Relaxed structures from a DFT study of the bcc Mo(110) / 15.5 O atoms per nm² / fcc Cu(111) junction

They can include metastable forms and reference structures, such as a clean host or a free molecule. Learned potentials proposed many of the starting structures, and made any amorphous part.

The stack (Cu67Mo54O12), relaxed in r2SCAN under constraints:
133
Lattice="6.7783 0 0 -0.1807 11.4159 0 0 0 34" pbc="T T F"
Mo 2.149 0.519 6.5
Mo 6.446 1.557 6.5
Mo 3.964 2.595 6.5
Mo 1.483 3.632 6.5
Mo 5.78 4.67 6.5
Mo 3.299 5.708 6.5
Mo 0.818 6.746 6.5
Mo 5.115 7.784 6.5
Mo 2.633 8.821 6.5
Mo 0.152 9.859 6.5
Mo 4.449 10.897 6.5
Mo 0 0 8.729
Mo 4.297 1.038 8.729
Mo 1.816 2.076 8.729
Mo 6.113 3.113 8.729
Mo 3.632 4.151 8.729
Mo 1.15 5.189 8.729
Mo 5.447 6.227 8.729
Mo 2.966 7.265 8.729
Mo 0.485 8.302 8.729
Mo 4.782 9.34 8.729
Mo 2.301 10.378 8.729
Mo 1.508 3.638 10.936
Mo 5.765 4.671 10.95
Mo 0.806 6.743 10.937
Mo 5.106 7.788 10.936
Mo 2.618 8.822 10.948
Mo 0.143 9.865 10.942
Mo 2.151 0.521 10.965
Mo 6.447 1.555 10.966
Mo 3.968 2.596 10.971
Mo 3.283 5.701 10.959
Mo 4.447 10.912 10.975
Mo 6.185 3.137 13.141
Mo 1.777 2.055 13.229
Mo 1.113 5.164 13.179
Mo 5.378 6.213 13.188
Mo 2.91 7.253 13.162
Mo 0.418 8.299 13.17
Mo 4.726 9.326 13.165
Mo 2.251 10.373 13.186
Mo 6.565 11.41 13.214
Mo 4.238 1.037 13.297
Mo 3.599 4.106 13.28
O 4.83 2.794 14.628
Mo 6.253 1.38 15.444
Mo 1.302 3.707 15.384
Mo 3.097 5.726 15.442
Mo 0.624 6.708 15.396
Mo 4.944 7.745 15.411
Mo 2.461 8.758 15.385
Mo 0 9.787 15.385
Mo 4.291 10.736 15.429
Mo 5.521 4.693 15.482
Mo 2.149 0.765 15.638
O 0.564 0.108 16.633
O 2.399 2.339 16.579
O 6.536 3.173 16.625
O 0.935 8.375 16.648
O 4.825 0.84 16.703
O 1.547 5.359 16.689
O 5.898 6.343 16.667
O 3.404 7.423 16.687
O 5.282 9.389 16.704
O 2.735 10.428 16.661
O 4.034 4.582 16.762
Cu 2.629 2.275 18.525
Cu 0.084 2.987 18.54
Cu 0.714 0.312 18.601
Cu 4.989 1.054 18.582
Cu 3.801 4.716 18.634
Cu 1.339 5.567 18.619
Cu 5.689 6.512 18.625
Cu 3.247 7.402 18.628
Cu 0.817 8.259 18.611
Cu 5.156 9.174 18.634
Cu 2.699 10.124 18.613
Cu 3.604 1.054 20.543
Cu 1.195 1.872 20.506
Cu 5.514 2.66 20.521
Cu 6.096 0.239 20.598
Cu 3.138 3.491 20.603
Cu 0.723 4.29 20.581
Cu 5.141 5.126 20.612
Cu 2.731 5.943 20.589
Cu 0.32 6.767 20.587
Cu 4.656 7.607 20.598
Cu 2.205 8.443 20.597
Cu 6.531 9.232 20.62
Cu 4.064 10.062 20.623
Cu 1.583 10.854 20.633
Cu 5.112 1.299 22.649
Cu 2.674 2.113 22.648
Cu 0.248 2.925 22.634
Cu 0.783 0.491 22.663
Cu 4.612 3.743 22.653
Cu 2.182 4.565 22.664
Cu 6.548 5.38 22.664
Cu 4.117 6.197 22.668
Cu 1.694 7.011 22.66
Cu 6.038 7.817 22.671
Cu 3.6 8.635 22.673
Cu 1.159 9.449 22.68
Cu 5.496 10.268 22.672
Cu 3.048 11.087 22.671
Cu 2.227 0.721 24.717
Cu 6.572 1.537 24.717
Cu 4.138 2.352 24.717
Cu 1.704 3.167 24.717
Cu 6.049 3.983 24.717
Cu 3.615 4.798 24.717
Cu 1.181 5.614 24.717
Cu 5.526 6.429 24.717
Cu 3.092 7.245 24.717
Cu 0.658 8.06 24.717
Cu 5.003 8.875 24.717
Cu 2.569 9.691 24.717
Cu 0.135 10.506 24.717
Cu 4.48 11.322 24.717
Cu 6.092 0.141 26.782
Cu 3.658 0.956 26.782
Cu 1.224 1.771 26.782
Cu 5.569 2.587 26.782
Cu 3.135 3.402 26.782
Cu 0.701 4.218 26.782
Cu 5.046 5.033 26.782
Cu 2.612 5.848 26.782
Cu 0.178 6.664 26.782
Cu 4.523 7.479 26.782
Cu 2.089 8.295 26.782
Cu 6.434 9.11 26.782
Cu 4 9.926 26.782
Cu 1.566 10.741 26.782

The stack (Cu70Mo54O12), relaxed in r2SCAN under constraints:
136
Lattice="6.7783 0 0 -0.1807 11.4159 0 0 0 34" pbc="T T F"
Mo 2.149 0.519 6.5
Mo 6.446 1.557 6.5
Mo 3.964 2.595 6.5
Mo 1.483 3.632 6.5
Mo 5.78 4.67 6.5
Mo 3.299 5.708 6.5
Mo 0.818 6.746 6.5
Mo 5.115 7.784 6.5
Mo 2.633 8.821 6.5
Mo 0.152 9.859 6.5
Mo 4.449 10.897 6.5
Mo 0 0 8.729
Mo 4.297 1.038 8.729
Mo 1.816 2.076 8.729
Mo 6.113 3.113 8.729
Mo 3.632 4.151 8.729
Mo 1.15 5.189 8.729
Mo 5.447 6.227 8.729
Mo 2.966 7.265 8.729
Mo 0.485 8.302 8.729
Mo 4.782 9.34 8.729
Mo 2.301 10.378 8.729
Mo 2.134 0.52 10.942
Mo 6.438 1.565 10.938
Mo 0.841 6.749 10.942
Mo 0.141 9.854 10.932
Mo 4.44 10.901 10.93
Mo 3.964 2.613 10.976
Mo 1.486 3.638 10.969
Mo 5.782 4.67 10.973
Mo 3.301 5.707 10.979
Mo 5.099 7.781 10.951
Mo 2.617 8.811 10.956
Mo 4.245 1.023 13.15
Mo 1.768 2.075 13.18
Mo 6.081 3.116 13.219
Mo 5.518 6.247 13.156
Mo 0.448 8.275 13.177
Mo 4.715 9.325 13.175
Mo 2.248 10.365 13.151
Mo 6.534 11.413 13.154
Mo 3.568 4.15 13.314
Mo 1.111 5.167 13.253
Mo 2.933 7.218 13.287
O 4.17 5.913 14.654
Mo 1.989 0.447 15.366
Mo 6.307 1.466 15.357
Mo 3.819 2.428 15.415
Mo 0.627 6.84 15.402
Mo 2.434 8.856 15.437
Mo -0.034 9.829 15.386
Mo 4.287 10.856 15.394
Mo 5.6 4.484 15.482
Mo 4.856 7.819 15.475
Mo 1.502 3.914 15.703
O 0.475 0.067 16.634
O 2.27 2.104 16.637
O 6.699 3.164 16.614
O 1.705 5.493 16.61
O 4.817 1.065 16.677
O 5.846 6.354 16.651
O 0.898 8.515 16.696
O 5.245 9.483 16.657
O 2.763 10.549 16.685
O 4.18 3.899 16.754
O 3.376 7.729 16.774
Cu 2.384 1.665 18.648
Cu 0.307 11.399 18.641
Cu 4.836 0.828 18.657
Cu -0.036 2.485 18.685
Cu 4.307 3.299 18.677
Cu 1.399 6.417 18.725
Cu 5.742 7.198 18.666
Cu 3.304 8.059 18.686
Cu 0.854 8.862 18.673
Cu 5.204 9.702 18.662
Cu 2.749 10.57 18.663
Cu 3.795 5.655 18.792
Cu 1.876 4.061 18.854
Cu 6.235 4.854 18.855
Cu 3.408 0.537 20.683
Cu 0.979 1.349 20.69
Cu 5.319 2.17 20.706
Cu 4.305 7.08 20.749
Cu 1.867 7.888 20.724
Cu 6.198 8.694 20.698
Cu 3.759 9.514 20.693
Cu 1.317 10.323 20.68
Cu 5.661 11.139 20.678
Cu 2.913 2.962 20.762
Cu 0.454 3.784 20.817
Cu 4.793 4.611 20.807
Cu 2.379 5.446 20.813
Cu -0.044 6.269 20.781
Cu 1.993 0.296 22.779
Cu 6.338 1.11 22.78
Cu 3.908 1.916 22.802
Cu 1.471 2.729 22.813
Cu 5.805 3.548 22.827
Cu 3.371 4.369 22.832
Cu 0.94 5.193 22.831
Cu 5.288 6.014 22.819
Cu 2.86 6.837 22.817
Cu 0.427 7.654 22.804
Cu 4.773 8.467 22.796
Cu 2.337 9.281 22.789
Cu -0.098 10.092 22.78
Cu 4.247 10.902 22.78
Cu 0.565 0.061 24.861
Cu 4.909 0.876 24.861
Cu 2.476 1.692 24.861
Cu 0.042 2.507 24.861
Cu 4.387 3.322 24.861
Cu 1.953 4.138 24.861
Cu 6.297 4.953 24.861
Cu 3.864 5.769 24.861
Cu 1.43 6.584 24.861
Cu 5.775 7.399 24.861
Cu 3.341 8.215 24.861
Cu 0.907 9.03 24.861
Cu 5.252 9.846 24.861
Cu 2.818 10.661 24.861
Cu 3.479 0.641 26.926
Cu 1.045 1.457 26.926
Cu 5.389 2.272 26.926
Cu 2.956 3.088 26.926
Cu 0.522 3.903 26.926
Cu 4.867 4.718 26.926
Cu 2.433 5.534 26.926
Cu -0.001 6.349 26.926
Cu 4.344 7.165 26.926
Cu 1.91 7.98 26.926
Cu 6.255 8.796 26.926
Cu 3.821 9.611 26.926
Cu 1.387 10.426 26.926
Cu 5.732 11.242 26.926

The stack (Cu69Mo54O12), relaxed in r2SCAN under constraints:
135
Lattice="6.7783 0 0 -0.1807 11.4159 0 0 0 34" pbc="T T F"
Mo 2.149 0.519 6.5
Mo 6.446 1.557 6.5
Mo 3.964 2.595 6.5
Mo 1.483 3.632 6.5
Mo 5.78 4.67 6.5
Mo 3.299 5.708 6.5
Mo 0.818 6.746 6.5
Mo 5.115 7.784 6.5
Mo 2.633 8.821 6.5
Mo 0.152 9.859 6.5
Mo 4.449 10.897 6.5
Mo 0 0 8.729
Mo 4.297 1.038 8.729
Mo 1.816 2.076 8.729
Mo 6.113 3.113 8.729
Mo 3.632 4.151 8.729
Mo 1.15 5.189 8.729
Mo 5.447 6.227 8.729
Mo 2.966 7.265 8.729
Mo 0.485 8.302 8.729
Mo 4.782 9.34 8.729
Mo 2.301 10.378 8.729
Mo 6.442 1.543 10.946
Mo 3.965 2.599 10.92
Mo 1.493 3.636 10.924
Mo 5.797 4.671 10.922
Mo 2.152 0.509 10.973
Mo 3.316 5.731 10.955
Mo 0.827 6.754 10.963
Mo 5.102 7.789 10.954
Mo 2.621 8.827 10.985
Mo 0.142 9.856 10.994
Mo 4.445 10.884 10.978
Mo 6.167 3.125 13.137
Mo 3.689 4.149 13.126
Mo 0.056 0.013 13.224
Mo 4.319 1.022 13.187
Mo 1.855 2.086 13.155
Mo 1.224 5.191 13.163
Mo 5.481 6.248 13.188
Mo 0.444 8.272 13.176
Mo 3.011 7.278 13.256
Mo 4.803 9.339 13.254
Mo 2.329 10.37 13.299
O 1.771 8.651 14.685
Mo 2.231 0.704 15.444
Mo 6.552 1.624 15.444
Mo 4.126 2.752 15.377
Mo 1.659 3.69 15.395
Mo 6.022 4.626 15.383
Mo 3.534 5.627 15.426
Mo 5.36 7.489 15.444
O 4.989 9.395 15.43
Mo 4.458 11.266 15.427
Mo 1.132 6.725 15.484
Mo 0.303 10.048 15.588
O 3.772 1.159 16.692
O 1.284 2.098 16.697
O 5.642 3.055 16.679
O 3.174 4.003 16.706
O 0.73 5.057 16.666
O 5.094 5.931 16.692
O 2.655 6.852 16.737
O 0.133 8.097 16.731
O 1.759 10.599 16.756
O 6.015 11.394 16.782
Cu 0.255 7.504 18.64
Cu 6.225 0.587 18.702
Cu 3.787 1.49 18.693
Cu 1.33 2.32 18.676
Cu 5.681 3.163 18.673
Cu 3.241 4.01 18.684
Cu 0.795 4.887 18.663
Cu 5.167 5.712 18.691
Cu 2.717 6.525 18.666
Cu 2.291 8.911 18.724
Cu 1.671 11.238 18.688
Cu 4.649 8.143 18.784
Cu 4.127 10.494 18.801
Cu 4.799 0.522 20.75
Cu 2.342 1.321 20.698
Cu 6.684 2.126 20.689
Cu 4.242 2.959 20.698
Cu 1.8 3.781 20.681
Cu 6.156 4.581 20.69
Cu 3.721 5.414 20.694
Cu 1.282 6.252 20.668
Cu 5.675 7.037 20.729
Cu 0.786 8.695 20.716
Cu 0.275 11.11 20.738
Cu 3.216 7.852 20.753
Cu 5.177 9.494 20.752
Cu 2.689 10.305 20.764
Cu 3.351 0.286 22.794
Cu 0.917 1.102 22.79
Cu 5.261 1.92 22.787
Cu 2.822 2.728 22.77
Cu 0.39 3.536 22.768
Cu 4.733 4.354 22.773
Cu 2.297 5.171 22.764
Cu 6.655 5.972 22.781
Cu 4.221 6.793 22.784
Cu 1.782 7.608 22.788
Cu 6.134 8.424 22.791
Cu 3.699 9.244 22.797
Cu 1.26 10.06 22.796
Cu 5.609 10.881 22.796
Cu 1.923 0.037 24.84
Cu 6.268 0.852 24.84
Cu 3.834 1.668 24.84
Cu 1.4 2.483 24.84
Cu 5.745 3.298 24.84
Cu 3.311 4.114 24.84
Cu 0.877 4.929 24.84
Cu 5.222 5.745 24.84
Cu 2.788 6.56 24.84
Cu 0.354 7.376 24.84
Cu 4.699 8.191 24.84
Cu 2.265 9.006 24.84
Cu 6.61 9.822 24.84
Cu 4.176 10.637 24.84
Cu 4.837 0.617 26.906
Cu 2.403 1.433 26.906
Cu -0.031 2.248 26.906
Cu 4.314 3.064 26.906
Cu 1.88 3.879 26.906
Cu 6.225 4.695 26.906
Cu 3.791 5.51 26.906
Cu 1.357 6.325 26.906
Cu 5.702 7.141 26.906
Cu 3.268 7.956 26.906
Cu 0.834 8.772 26.906
Cu 5.179 9.587 26.906
Cu 2.745 10.402 26.906
Cu 0.311 11.218 26.906

The stack (Cu71Mo54O12), relaxed in r2SCAN under constraints:
137
Lattice="6.7783 0 0 -0.1807 11.4159 0 0 0 34" pbc="T T F"
Mo 2.149 0.519 6.5
Mo 6.446 1.557 6.5
Mo 3.964 2.595 6.5
Mo 1.483 3.632 6.5
Mo 5.78 4.67 6.5
Mo 3.299 5.708 6.5
Mo 0.818 6.746 6.5
Mo 5.115 7.784 6.5
Mo 2.633 8.821 6.5
Mo 0.152 9.859 6.5
Mo 4.449 10.897 6.5
Mo 0 0 8.729
Mo 4.297 1.038 8.729
Mo 1.816 2.076 8.729
Mo 6.113 3.113 8.729
Mo 3.632 4.151 8.729
Mo 1.15 5.189 8.729
Mo 5.447 6.227 8.729
Mo 2.966 7.265 8.729
Mo 0.485 8.302 8.729
Mo 4.782 9.34 8.729
Mo 2.301 10.378 8.729
Mo 6.443 1.546 10.946
Mo 3.966 2.601 10.922
Mo 1.493 3.638 10.927
Mo 5.795 4.672 10.926
Mo 2.153 0.509 10.974
Mo 3.315 5.731 10.959
Mo 0.825 6.752 10.963
Mo 5.102 7.788 10.952
Mo 2.619 8.825 10.982
Mo 0.142 9.855 10.989
Mo 4.446 10.886 10.974
Mo 6.165 3.127 13.144
Mo 3.688 4.149 13.136
Mo 0.055 0.014 13.219
Mo 4.321 1.027 13.187
Mo 1.856 2.092 13.157
Mo 1.221 5.187 13.17
Mo 5.48 6.242 13.196
Mo 3.011 7.27 13.247
Mo 0.445 8.27 13.175
Mo 4.801 9.336 13.237
Mo 2.334 10.378 13.276
O 1.764 8.642 14.699
Mo 2.241 0.715 15.431
Mo 6.559 1.634 15.446
Mo 4.125 2.754 15.396
Mo 1.656 3.688 15.414
Mo 6.021 4.625 15.405
Mo 3.533 5.62 15.436
O 4.961 9.385 15.406
Mo 4.465 11.275 15.431
Mo 1.12 6.715 15.481
Mo 5.352 7.472 15.461
Mo 0.306 10.051 15.546
O 3.77 1.16 16.7
O 1.289 2.081 16.711
O 5.643 3.047 16.699
O 3.168 4.004 16.731
O 0.733 5.054 16.688
O 5.084 5.913 16.718
O 2.654 6.928 16.741
O 0.118 8.066 16.725
O 1.817 10.531 16.687
O 6.041 11.408 16.759
Cu 3.273 8.959 16.974
Cu 6.166 0.59 18.743
Cu 3.742 1.427 18.728
Cu 1.298 2.263 18.712
Cu 5.643 3.106 18.711
Cu 3.199 3.949 18.72
Cu 0.758 4.808 18.707
Cu 5.109 5.626 18.736
Cu 2.664 6.458 18.728
Cu 0.208 7.297 18.716
Cu 1.641 11.183 18.753
Cu 4.557 8.053 18.879
Cu 6.452 9.624 18.909
Cu 4.052 10.403 18.864
Cu 2.116 8.823 19.034
Cu 1.758 3.703 20.742
Cu 6.111 4.507 20.75
Cu 4.733 0.454 20.811
Cu 2.297 1.261 20.762
Cu 6.637 2.068 20.752
Cu 4.2 2.887 20.751
Cu 3.672 5.327 20.756
Cu 1.235 6.156 20.754
Cu 5.593 6.942 20.818
Cu 0.21 11.052 20.833
Cu 3.156 7.737 20.919
Cu 0.682 8.578 20.918
Cu 5.051 9.41 20.919
Cu 2.62 10.255 20.914
Cu 3.295 0.224 22.895
Cu 0.865 1.03 22.867
Cu 5.21 1.845 22.866
Cu 2.773 2.655 22.851
Cu 0.341 3.461 22.851
Cu 4.684 4.273 22.852
Cu 2.248 5.087 22.85
Cu 6.598 5.889 22.864
Cu 4.165 6.695 22.901
Cu 1.709 7.518 22.913
Cu 6.052 8.335 22.922
Cu 3.62 9.166 22.919
Cu 1.183 9.99 22.919
Cu 5.546 10.816 22.899
Cu 6.207 0.774 24.941
Cu 3.773 1.589 24.941
Cu 1.339 2.404 24.941
Cu 5.684 3.22 24.941
Cu 3.25 4.035 24.941
Cu 0.816 4.851 24.941
Cu 5.161 5.666 24.941
Cu 2.727 6.481 24.941
Cu 0.293 7.297 24.941
Cu 4.638 8.112 24.941
Cu 2.204 8.928 24.941
Cu 6.549 9.743 24.941
Cu 4.115 10.559 24.941
Cu 1.681 11.374 24.941
Cu 4.776 0.539 27.006
Cu 2.342 1.354 27.006
Cu 6.687 2.17 27.006
Cu 4.253 2.985 27.006
Cu 1.819 3.8 27.006
Cu 6.164 4.616 27.006
Cu 3.73 5.431 27.006
Cu 1.296 6.247 27.006
Cu 5.641 7.062 27.006
Cu 3.207 7.878 27.006
Cu 0.773 8.693 27.006
Cu 5.118 9.508 27.006
Cu 2.684 10.324 27.006
Cu 0.251 11.139 27.006

The stack (Cu68Mo55O12), relaxed in r2SCAN under constraints:
135
Lattice="6.7783 0 0 -0.1807 11.4159 0 0 0 34" pbc="T T F"
Mo 2.149 0.519 6.5
Mo 6.446 1.557 6.5
Mo 3.964 2.595 6.5
Mo 1.483 3.632 6.5
Mo 5.78 4.67 6.5
Mo 3.299 5.708 6.5
Mo 0.818 6.746 6.5
Mo 5.115 7.784 6.5
Mo 2.633 8.821 6.5
Mo 0.152 9.859 6.5
Mo 4.449 10.897 6.5
Mo 0 0 8.729
Mo 4.297 1.038 8.729
Mo 1.816 2.076 8.729
Mo 6.113 3.113 8.729
Mo 3.632 4.151 8.729
Mo 1.15 5.189 8.729
Mo 5.447 6.227 8.729
Mo 2.966 7.265 8.729
Mo 0.485 8.302 8.729
Mo 4.782 9.34 8.729
Mo 2.301 10.378 8.729
Mo 6.446 1.541 10.938
Mo 3.965 2.586 10.933
Mo 1.489 3.625 10.922
Mo 5.791 4.668 10.94
Mo 2.152 0.502 10.951
Mo 3.295 5.707 10.955
Mo 0.813 6.751 10.959
Mo 5.121 7.789 10.981
Mo 2.643 8.819 10.96
Mo 0.147 9.852 10.975
Mo 4.446 10.887 10.963
Mo 6.09 3.108 13.146
Mo 4.268 1.033 13.181
Mo 1.791 2.067 13.15
Mo 3.602 4.149 13.16
Mo 1.129 5.198 13.197
Mo 5.379 6.209 13.191
Mo 2.92 7.283 13.217
Mo 0.533 8.33 13.213
Mo 4.718 9.353 13.237
Mo 2.279 10.368 13.242
Mo 6.569 11.41 13.214
O -0.078 8.157 15.152
Mo 6.321 1.567 15.405
Mo 3.862 2.567 15.39
Mo 1.372 3.494 15.382
Mo 5.69 4.588 15.42
Mo 3.217 5.589 15.439
Mo 0.793 6.42 15.434
Mo 2.032 0.548 15.456
Mo 4.816 7.659 15.451
Mo 4.338 10.896 15.509
Mo 0.06 10.067 15.639
Mo 2.567 8.973 15.663
O 4.802 1.24 16.68
O 2.35 2.232 16.689
O 6.632 3.207 16.677
O 4.172 4.192 16.68
O 1.694 5.112 16.682
O 5.991 6.204 16.726
O 0.503 0.338 16.769
O 3.383 7.287 16.757
O 2.823 10.721 16.814
O 5.274 9.73 16.896
O 1.111 8.865 17.107
Cu 0.4 0.724 18.726
Cu 4.746 1.518 18.669
Cu 2.305 2.397 18.678
Cu 6.628 3.248 18.667
Cu 4.187 4.114 18.669
Cu 1.742 4.959 18.68
Cu 6.081 5.838 18.66
Cu 3.663 6.693 18.667
Cu 1.252 7.428 18.653
Cu 5.073 10.325 18.75
Cu 2.698 11.255 18.738
Cu 0.734 9.742 18.809
Cu 5.731 0.533 20.7
Cu 3.3 1.368 20.696
Cu 0.849 2.203 20.694
Cu 5.189 3.008 20.673
Cu 2.756 3.833 20.686
Cu 0.311 4.669 20.673
Cu 4.672 5.502 20.664
Cu 2.261 6.309 20.675
Cu 6.619 7.124 20.684
Cu 4.212 7.944 20.692
Cu 1.794 8.724 20.741
Cu 6.113 9.528 20.788
Cu 3.673 10.336 20.765
Cu 1.234 11.161 20.751
Cu 4.307 0.343 22.791
Cu 1.871 1.16 22.778
Cu 6.209 1.966 22.763
Cu 3.776 2.782 22.763
Cu 1.338 3.6 22.761
Cu 5.684 4.409 22.754
Cu 3.259 5.221 22.759
Cu 0.834 6.033 22.765
Cu 5.185 6.849 22.763
Cu 2.755 7.66 22.778
Cu 0.32 8.473 22.794
Cu 4.657 9.295 22.797
Cu 2.221 10.117 22.8
Cu 6.562 10.945 22.806
Cu 2.88 0.092 24.832
Cu 0.447 0.907 24.832
Cu 4.791 1.723 24.832
Cu 2.357 2.538 24.832
Cu 6.702 3.354 24.832
Cu 4.268 4.169 24.832
Cu 1.834 4.984 24.832
Cu 6.179 5.8 24.832
Cu 3.745 6.615 24.832
Cu 1.312 7.431 24.832
Cu 5.656 8.246 24.832
Cu 3.222 9.061 24.832
Cu 0.789 9.877 24.832
Cu 5.133 10.692 24.832
Cu 5.794 0.673 26.897
Cu 3.36 1.488 26.897
Cu 0.926 2.303 26.897
Cu 5.271 3.119 26.897
Cu 2.837 3.934 26.897
Cu 0.404 4.75 26.897
Cu 4.748 5.565 26.897
Cu 2.314 6.38 26.897
Cu 6.659 7.196 26.897
Cu 4.225 8.011 26.897
Cu 1.792 8.827 26.897
Cu 6.136 9.642 26.897
Cu 3.702 10.458 26.897
Cu 1.269 11.273 26.897

The stack (Cu69Mo55O12), relaxed in r2SCAN under constraints:
136
Lattice="6.7783 0 0 -0.1807 11.4159 0 0 0 34" pbc="T T F"
Mo 2.149 0.519 6.5
Mo 6.446 1.557 6.5
Mo 3.964 2.595 6.5
Mo 1.483 3.632 6.5
Mo 5.78 4.67 6.5
Mo 3.299 5.708 6.5
Mo 0.818 6.746 6.5
Mo 5.115 7.784 6.5
Mo 2.633 8.821 6.5
Mo 0.152 9.859 6.5
Mo 4.449 10.897 6.5
Mo 0 0 8.729
Mo 4.297 1.038 8.729
Mo 1.816 2.076 8.729
Mo 6.113 3.113 8.729
Mo 3.632 4.151 8.729
Mo 1.15 5.189 8.729
Mo 5.447 6.227 8.729
Mo 2.966 7.265 8.729
Mo 0.485 8.302 8.729
Mo 4.782 9.34 8.729
Mo 2.301 10.378 8.729
Mo 1.472 3.637 10.936
Mo 5.774 4.68 10.919
Mo 3.297 5.718 10.932
Mo 0.817 6.763 10.939
Mo 2.143 0.512 10.979
Mo 6.453 1.55 10.957
Mo 3.97 2.596 10.952
Mo 5.11 7.799 10.953
Mo 2.637 8.831 10.968
Mo 0.156 9.865 10.981
Mo 4.441 10.896 10.966
Mo 1.171 5.196 13.142
Mo 4.351 1.019 13.205
Mo 1.882 2.093 13.179
Mo 6.137 3.106 13.189
Mo 3.661 4.158 13.154
Mo 5.47 6.237 13.15
Mo 2.992 7.271 13.189
Mo 0.51 8.306 13.222
Mo 2.362 10.36 13.245
Mo 6.561 11.388 13.222
Mo 4.802 9.35 13.256
O 0.543 0.131 15.184
Mo 2.431 0.664 15.402
Mo 6.464 1.884 15.416
Mo 4.042 2.725 15.419
Mo 1.568 3.719 15.411
Mo 5.886 4.804 15.381
Mo 3.395 5.728 15.394
Mo 0.934 6.724 15.413
Mo 5.224 7.736 15.469
Mo 2.733 8.803 15.53
Mo 0.229 9.634 15.663
Mo 4.492 10.703 15.668
O 3.878 1 16.708
O 1.263 2.107 16.703
O 5.564 3.178 16.671
O 3.085 4.099 16.678
O 0.624 5.078 16.68
O 4.906 6.048 16.699
O 2.452 7.032 16.694
O -0.029 7.935 16.786
O 4.244 8.957 16.835
O 1.777 9.958 16.964
O 5.939 10.793 17.121
Cu 6.058 0.813 18.683
Cu 3.649 1.56 18.675
Cu 1.202 2.446 18.669
Cu 5.528 3.281 18.678
Cu 3.083 4.127 18.674
Cu 0.632 4.978 18.68
Cu 4.952 5.829 18.688
Cu 2.516 6.659 18.696
Cu 0.061 7.471 18.746
Cu 1.709 0.027 18.765
Cu 4.377 8.361 18.755
Cu 1.984 9.093 18.778
Cu 6.305 9.87 18.832
Cu 4.618 0.635 20.733
Cu 2.19 1.457 20.721
Cu 6.512 2.268 20.696
Cu 4.072 3.076 20.688
Cu 1.626 3.904 20.695
Cu 5.962 4.73 20.695
Cu 3.525 5.534 20.706
Cu 1.091 6.356 20.723
Cu 5.421 7.191 20.733
Cu 2.998 7.993 20.759
Cu 0.578 8.815 20.785
Cu 4.915 9.629 20.807
Cu 2.54 10.441 20.77
Cu 0.086 11.259 20.788
Cu 3.165 0.421 22.807
Cu 0.733 1.244 22.807
Cu 5.074 2.054 22.796
Cu 2.639 2.866 22.787
Cu 0.199 3.677 22.78
Cu 4.542 4.486 22.783
Cu 2.106 5.301 22.791
Cu 6.447 6.116 22.791
Cu 4.015 6.925 22.805
Cu 1.58 7.74 22.817
Cu 5.931 8.556 22.831
Cu 3.492 9.376 22.829
Cu 1.07 10.199 22.831
Cu 5.414 11.021 22.82
Cu 1.728 0.176 24.862
Cu 6.073 0.991 24.862
Cu 3.639 1.807 24.862
Cu 1.206 2.622 24.862
Cu 5.55 3.437 24.862
Cu 3.116 4.253 24.862
Cu 0.683 5.068 24.862
Cu 5.027 5.884 24.862
Cu 2.593 6.699 24.862
Cu 0.16 7.514 24.862
Cu 4.504 8.33 24.862
Cu 2.071 9.145 24.862
Cu 6.415 9.961 24.862
Cu 3.981 10.776 24.862
Cu 4.642 0.756 26.927
Cu 2.208 1.572 26.927
Cu 6.553 2.387 26.927
Cu 4.119 3.203 26.927
Cu 1.686 4.018 26.927
Cu 6.03 4.833 26.927
Cu 3.596 5.649 26.927
Cu 1.163 6.464 26.927
Cu 5.507 7.28 26.927
Cu 3.073 8.095 26.927
Cu 0.64 8.911 26.927
Cu 4.984 9.726 26.927
Cu 2.551 10.541 26.927
Cu 0.117 11.357 26.927

One of the parted halves (Cu67O), relaxed in r2SCAN with the first 28 atoms held:
68
Lattice="6.7783 0 0 -0.1807 11.4159 0 0 0 34" pbc="T T F"
Cu 2.81 0.64 24.774
Cu 0.376 1.455 24.774
Cu 4.721 2.27 24.774
Cu 2.287 3.086 24.774
Cu 6.632 3.901 24.774
Cu 4.198 4.717 24.774
Cu 1.764 5.532 24.774
Cu 6.109 6.348 24.774
Cu 3.675 7.163 24.774
Cu 1.241 7.978 24.774
Cu 5.586 8.794 24.774
Cu 3.152 9.609 24.774
Cu 0.719 10.425 24.774
Cu 5.063 11.24 24.774
Cu 1.379 0.405 26.839
Cu 5.724 1.22 26.839
Cu 3.29 2.036 26.839
Cu 0.856 2.851 26.839
Cu 5.201 3.667 26.839
Cu 2.767 4.482 26.839
Cu 0.334 5.297 26.839
Cu 4.678 6.113 26.839
Cu 2.244 6.928 26.839
Cu 6.589 7.744 26.839
Cu 4.155 8.559 26.839
Cu 1.721 9.374 26.839
Cu 6.066 10.19 26.839
Cu 3.632 11.005 26.839
O 3.478 1.368 18.058
Cu 4.915 2.386 18.593
Cu 2.353 2.871 18.554
Cu 4.211 4.689 18.641
Cu 1.797 5.415 18.629
Cu 6.063 6.306 18.636
Cu 3.639 7.067 18.629
Cu 4.413 11.342 18.644
Cu -0.056 3.897 18.671
Cu 1.164 7.843 18.682
Cu 5.472 8.776 18.656
Cu 3.041 9.401 18.739
Cu 1.319 0.3 20.643
Cu 5.696 1.128 20.621
Cu 0.832 2.714 20.595
Cu 2.723 4.334 20.633
Cu 5.968 10.161 20.566
Cu 3.27 1.884 20.654
Cu 5.202 3.579 20.672
Cu 0.31 5.229 20.687
Cu 4.624 6.015 20.691
Cu 2.201 6.84 20.676
Cu 6.508 7.679 20.67
Cu 4.099 8.464 20.706
Cu 1.584 9.3 20.671
Cu 3.52 10.865 20.765
Cu 6.663 0.066 22.697
Cu 4.248 0.882 22.726
Cu 1.811 1.697 22.694
Cu 6.164 2.507 22.707
Cu 3.725 3.323 22.707
Cu 1.282 4.134 22.712
Cu 5.632 4.954 22.726
Cu 3.182 5.762 22.715
Cu 0.753 6.597 22.722
Cu 5.094 7.402 22.732
Cu 2.655 8.226 22.726
Cu 0.207 9.045 22.716
Cu 4.586 9.845 22.746
Cu 2.123 10.668 22.741
